Relaxed structures from a DFT study of MeCpH adsorbed on Rh(211)

They can include metastable forms and reference structures, such as a clean host or a free molecule. Learned potentials proposed many of the starting structures, and made any amorphous part.

A slab (C6H8Rh72), relaxed in rev-vdW-DF2 with the first 36 atoms held:
86
Lattice="10.4379 0 0 -2.0876 10.227 0 0 0 25" pbc="T T F"
Rh 9.394 0.852 6
Rh 7.307 2.557 6
Rh 5.219 4.261 6
Rh 3.131 5.966 6
Rh 1.044 7.67 6
Rh -1.044 9.375 6
Rh 3.479 0 6.778
Rh 1.392 1.704 6.778
Rh -0.696 3.409 6.778
Rh 7.654 5.114 6.778
Rh 5.567 6.818 6.778
Rh 3.479 8.523 6.778
Rh 5.915 0.852 7.556
Rh 3.827 2.557 7.556
Rh 1.74 4.261 7.556
Rh -0.348 5.966 7.556
Rh 8.002 7.67 7.556
Rh 5.915 9.375 7.556
Rh 0 0 8.334
Rh 8.35 1.704 8.334
Rh 6.263 3.409 8.334
Rh 4.175 5.114 8.334
Rh 2.088 6.818 8.334
Rh 0 8.523 8.334
Rh 2.436 0.852 9.112
Rh 0.348 2.557 9.112
Rh 8.698 4.261 9.112
Rh 6.611 5.966 9.112
Rh 4.523 7.67 9.112
Rh 2.436 9.375 9.112
Rh 6.959 0 9.89
Rh 4.871 1.704 9.89
Rh 2.783 3.409 9.89
Rh 0.696 5.114 9.89
Rh -1.392 6.818 9.89
Rh 6.959 8.523 9.89
Rh 9.383 0.838 10.654
Rh 7.297 2.539 10.655
Rh 5.209 4.248 10.658
Rh 3.117 5.953 10.654
Rh 1.031 7.657 10.652
Rh -1.054 9.362 10.657
Rh 1.376 1.681 11.402
Rh 9.729 3.384 11.398
Rh 7.644 5.095 11.392
Rh 5.551 6.804 11.391
Rh 3.457 8.507 11.397
Rh 1.372 10.208 11.402
Rh 5.896 0.868 12.207
Rh 3.829 2.558 12.197
Rh 1.756 4.247 12.204
Rh -0.34 5.957 12.182
Rh 8.002 7.67 12.175
Rh 5.906 9.381 12.179
Rh 8.345 1.707 13.037
Rh 6.27 3.419 13.019
Rh 4.183 5.123 13.015
Rh 2.092 6.815 13.029
Rh -0.001 8.514 13.041
Rh 8.341 10.224 13.04
Rh 2.411 0.82 13.688
Rh 0.323 2.548 13.696
Rh 8.689 4.256 13.694
Rh 6.605 5.961 13.694
Rh 4.518 7.661 13.694
Rh 2.431 9.35 13.698
Rh 0.652 5.087 14.416
Rh 9.005 6.777 14.415
Rh 6.922 8.477 14.415
Rh 4.846 10.175 14.412
Rh 4.85 1.677 14.483
Rh 2.758 3.388 14.477
H 5.444 4.594 15.798
C 5.259 2.477 16.428
C 3.409 4.007 16.441
H 3.03 6.133 16.405
C 4.047 1.73 16.521
C 2.913 2.666 16.519
C 4.929 3.954 16.539
H 6.227 2.1 16.765
H 1.593 5.143 16.799
H 3.959 0.697 16.859
H 1.915 2.385 16.864
C 2.688 5.228 16.932
H 5.239 4.328 17.539
H 2.876 5.377 18.013

A slab (C6H8Rh72), relaxed in rev-vdW-DF2 with the first 36 atoms held:
86
Lattice="10.4379 0 0 -2.0876 10.227 0 0 0 25" pbc="T T F"
Rh 9.394 0.852 6
Rh 7.307 2.557 6
Rh 5.219 4.261 6
Rh 3.131 5.966 6
Rh 1.044 7.67 6
Rh -1.044 9.375 6
Rh 3.479 0 6.778
Rh 1.392 1.704 6.778
Rh -0.696 3.409 6.778
Rh 7.654 5.114 6.778
Rh 5.567 6.818 6.778
Rh 3.479 8.523 6.778
Rh 5.915 0.852 7.556
Rh 3.827 2.557 7.556
Rh 1.74 4.261 7.556
Rh -0.348 5.966 7.556
Rh 8.002 7.67 7.556
Rh 5.915 9.375 7.556
Rh 0 0 8.334
Rh 8.35 1.704 8.334
Rh 6.263 3.409 8.334
Rh 4.175 5.114 8.334
Rh 2.088 6.818 8.334
Rh 0 8.523 8.334
Rh 2.436 0.852 9.112
Rh 0.348 2.557 9.112
Rh 8.698 4.261 9.112
Rh 6.611 5.966 9.112
Rh 4.523 7.67 9.112
Rh 2.436 9.375 9.112
Rh 6.959 0 9.89
Rh 4.871 1.704 9.89
Rh 2.783 3.409 9.89
Rh 0.696 5.114 9.89
Rh -1.392 6.818 9.89
Rh 6.959 8.523 9.89
Rh 9.382 0.838 10.656
Rh 7.296 2.543 10.657
Rh 5.207 4.247 10.655
Rh 3.12 5.949 10.658
Rh 1.033 7.657 10.658
Rh -1.058 9.361 10.657
Rh 1.368 1.687 11.4
Rh 9.724 3.388 11.401
Rh 7.639 5.092 11.399
Rh 5.553 6.792 11.399
Rh 3.469 8.505 11.389
Rh 1.376 10.214 11.39
Rh 5.917 0.853 12.175
Rh 3.817 2.563 12.18
Rh 1.719 4.273 12.207
Rh -0.348 5.964 12.193
Rh 8.018 7.655 12.204
Rh 5.924 9.364 12.185
Rh 8.348 1.698 13.041
Rh 6.257 3.406 13.04
Rh 4.161 5.113 13.038
Rh 2.092 6.833 13.022
Rh 0.013 8.533 13.02
Rh -2.084 10.216 13.036
Rh 2.432 0.841 13.695
Rh 0.342 2.531 13.699
Rh 8.676 4.236 13.686
Rh 6.585 5.954 13.692
Rh 4.508 7.664 13.694
Rh 2.431 9.371 13.69
Rh 4.838 1.66 14.414
Rh 2.758 3.348 14.413
Rh 6.903 8.487 14.416
Rh 4.828 10.187 14.416
Rh 0.667 5.087 14.478
Rh 9.024 6.792 14.471
H 8.557 4.189 16.349
C 0.72 6.172 16.368
C -0.413 7.104 16.365
H 1.753 6.499 16.492
H -0.291 8.183 16.489
C 0.227 4.848 16.574
C 8.811 6.377 16.588
C 9.18 4.928 16.888
H 6.673 6.373 16.913
H 7.403 8.005 16.869
H 0.834 4.039 16.983
C 7.564 6.957 17.189
H 9.02 4.732 17.971
H 7.633 6.962 18.295

A slab (C6H8Rh72), relaxed in rev-vdW-DF2 with the first 36 atoms held:
86
Lattice="10.4379 0 0 -2.0876 10.227 0 0 0 25" pbc="T T F"
Rh 9.394 0.852 6
Rh 7.307 2.557 6
Rh 5.219 4.261 6
Rh 3.131 5.966 6
Rh 1.044 7.67 6
Rh -1.044 9.375 6
Rh 3.479 0 6.778
Rh 1.392 1.704 6.778
Rh -0.696 3.409 6.778
Rh 7.654 5.114 6.778
Rh 5.567 6.818 6.778
Rh 3.479 8.523 6.778
Rh 5.915 0.852 7.556
Rh 3.827 2.557 7.556
Rh 1.74 4.261 7.556
Rh -0.348 5.966 7.556
Rh 8.002 7.67 7.556
Rh 5.915 9.375 7.556
Rh 0 0 8.334
Rh 8.35 1.704 8.334
Rh 6.263 3.409 8.334
Rh 4.175 5.114 8.334
Rh 2.088 6.818 8.334
Rh 0 8.523 8.334
Rh 2.436 0.852 9.112
Rh 0.348 2.557 9.112
Rh 8.698 4.261 9.112
Rh 6.611 5.966 9.112
Rh 4.523 7.67 9.112
Rh 2.436 9.375 9.112
Rh 6.959 0 9.89
Rh 4.871 1.704 9.89
Rh 2.783 3.409 9.89
Rh 0.696 5.114 9.89
Rh -1.392 6.818 9.89
Rh 6.959 8.523 9.89
Rh 9.386 0.837 10.66
Rh 7.297 2.54 10.657
Rh 5.212 4.251 10.658
Rh 3.12 5.952 10.659
Rh 1.032 7.66 10.661
Rh -1.051 9.365 10.657
Rh 1.381 1.678 11.409
Rh 9.732 3.381 11.396
Rh 7.641 5.093 11.393
Rh 5.553 6.801 11.391
Rh 3.453 8.508 11.402
Rh 1.365 10.215 11.423
Rh 5.896 0.869 12.199
Rh 3.824 2.549 12.18
Rh 1.755 4.242 12.187
Rh -0.342 5.957 12.175
Rh 8.004 7.672 12.177
Rh 5.902 9.383 12.192
Rh 8.343 1.71 13.031
Rh 6.268 3.42 13.032
Rh 4.184 5.104 13.033
Rh 2.091 6.8 13.041
Rh -0.006 8.518 13.033
Rh 8.349 10.224 13.041
Rh 0.32 2.555 13.683
Rh 8.692 4.255 13.696
Rh 6.61 5.956 13.694
Rh 4.524 7.644 13.693
Rh 2.44 9.34 13.688
Rh 2.416 0.825 13.815
Rh 0.65 5.082 14.411
Rh 9.016 6.774 14.414
Rh 6.936 8.464 14.416
Rh 4.873 10.161 14.423
Rh 4.898 1.667 14.466
Rh 2.735 3.361 14.459
C 2.317 0.799 15.945
H 1.654 9.298 15.947
H 1.317 0.422 16.189
C 2.601 2.229 16.249
C 3.511 0.014 16.49
C 4.643 1.03 16.478
C 4.042 2.337 16.476
H 4.401 10.106 16.602
H 1.88 2.847 16.8
H 4.527 3.231 16.872
C 5.957 0.719 17.127
H 6.626 1.59 17.146
H 1.22 9.935 17.542
H 5.818 0.355 18.163

A slab (C6H8Rh72), relaxed in rev-vdW-DF2 with the first 36 atoms held:
86
Lattice="10.4379 0 0 -2.0876 10.227 0 0 0 25" pbc="T T F"
Rh 9.394 0.852 6
Rh 7.307 2.557 6
Rh 5.219 4.261 6
Rh 3.131 5.966 6
Rh 1.044 7.67 6
Rh -1.044 9.375 6
Rh 3.479 0 6.778
Rh 1.392 1.704 6.778
Rh -0.696 3.409 6.778
Rh 7.654 5.114 6.778
Rh 5.567 6.818 6.778
Rh 3.479 8.523 6.778
Rh 5.915 0.852 7.556
Rh 3.827 2.557 7.556
Rh 1.74 4.261 7.556
Rh -0.348 5.966 7.556
Rh 8.002 7.67 7.556
Rh 5.915 9.375 7.556
Rh 0 0 8.334
Rh 8.35 1.704 8.334
Rh 6.263 3.409 8.334
Rh 4.175 5.114 8.334
Rh 2.088 6.818 8.334
Rh 0 8.523 8.334
Rh 2.436 0.852 9.112
Rh 0.348 2.557 9.112
Rh 8.698 4.261 9.112
Rh 6.611 5.966 9.112
Rh 4.523 7.67 9.112
Rh 2.436 9.375 9.112
Rh 6.959 0 9.89
Rh 4.871 1.704 9.89
Rh 2.783 3.409 9.89
Rh 0.696 5.114 9.89
Rh -1.392 6.818 9.89
Rh 6.959 8.523 9.89
Rh 9.381 0.839 10.657
Rh 7.296 2.545 10.657
Rh 5.211 4.254 10.655
Rh 3.124 5.953 10.661
Rh 1.033 7.656 10.659
Rh -1.053 9.365 10.659
Rh 1.374 1.687 11.393
Rh 9.717 3.392 11.397
Rh 7.629 5.101 11.412
Rh 5.563 6.787 11.428
Rh 3.47 8.492 11.402
Rh 1.377 10.209 11.389
Rh 5.92 0.846 12.18
Rh 3.827 2.56 12.175
Rh 1.731 4.264 12.176
Rh -0.368 5.976 12.186
Rh 7.994 7.667 12.187
Rh 5.932 9.357 12.198
Rh 0.012 0.004 13.032
Rh 8.354 1.696 13.036
Rh 6.26 3.407 13.025
Rh 4.176 5.106 13.036
Rh 2.072 6.817 13.041
Rh -0.007 8.529 13.031
Rh 2.429 0.848 13.693
Rh 0.343 2.546 13.697
Rh 8.704 4.234 13.683
Rh 4.493 7.666 13.692
Rh 2.414 9.37 13.693
Rh 6.595 5.932 13.849
Rh 4.826 1.664 14.415
Rh 2.747 3.368 14.414
Rh 0.678 5.06 14.411
Rh 4.806 10.209 14.408
Rh 9.018 6.764 14.454
Rh 6.908 8.544 14.468
C 6.649 5.782 16.014
H 4.66 6.804 16.001
H 7.25 3.693 16.108
H 5.49 3.946 16.15
C 7.988 6.399 16.256
C 6.456 4.359 16.484
C 5.632 6.809 16.535
C 7.787 7.833 16.464
C 6.382 8.126 16.477
H 8.753 5.842 16.817
H 8.56 8.503 16.841
H 5.992 9.013 16.984
H 6.475 4.324 17.592
H 5.394 6.565 17.596
